Relaxed crystal structures

CdGa4As4Se (R3m), relaxed in r2SCAN+rVV10:
{"group": "R3m", "cell": {"a": 4.025, "c": 50.267}, "sites": [["Cd", "3a", 0, 0, 0], ["Ga", "3a", 0, 0, 0.1964], ["Ga", "3a", 0, 0, 0.4003], ["Ga", "3a", 0, 0, 0.5941], ["Ga", "3a", 0, 0, 0.7983], ["As", "3a", 0, 0, 0.0512], ["As", "3a", 0, 0, 0.2453], ["As", "3a", 0, 0, 0.4492], ["As", "3a", 0, 0, 0.8472], ["Se", "3a", 0, 0, 0.6422]]}

HgAl4P4Se (R3m), relaxed in r2SCAN+rVV10:
{"group": "R3m", "cell": {"a": 3.912, "c": 49.174}, "sites": [["Hg", "3a", 0, 0, 0], ["Al", "3a", 0, 0, 0.1922], ["Al", "3a", 0, 0, 0.3978], ["Al", "3a", 0, 0, 0.5892], ["Al", "3a", 0, 0, 0.795], ["P", "3a", 0, 0, 0.0494], ["P", "3a", 0, 0, 0.2404], ["P", "3a", 0, 0, 0.446], ["P", "3a", 0, 0, 0.8432], ["Se", "3a", 0, 0, 0.6376]]}
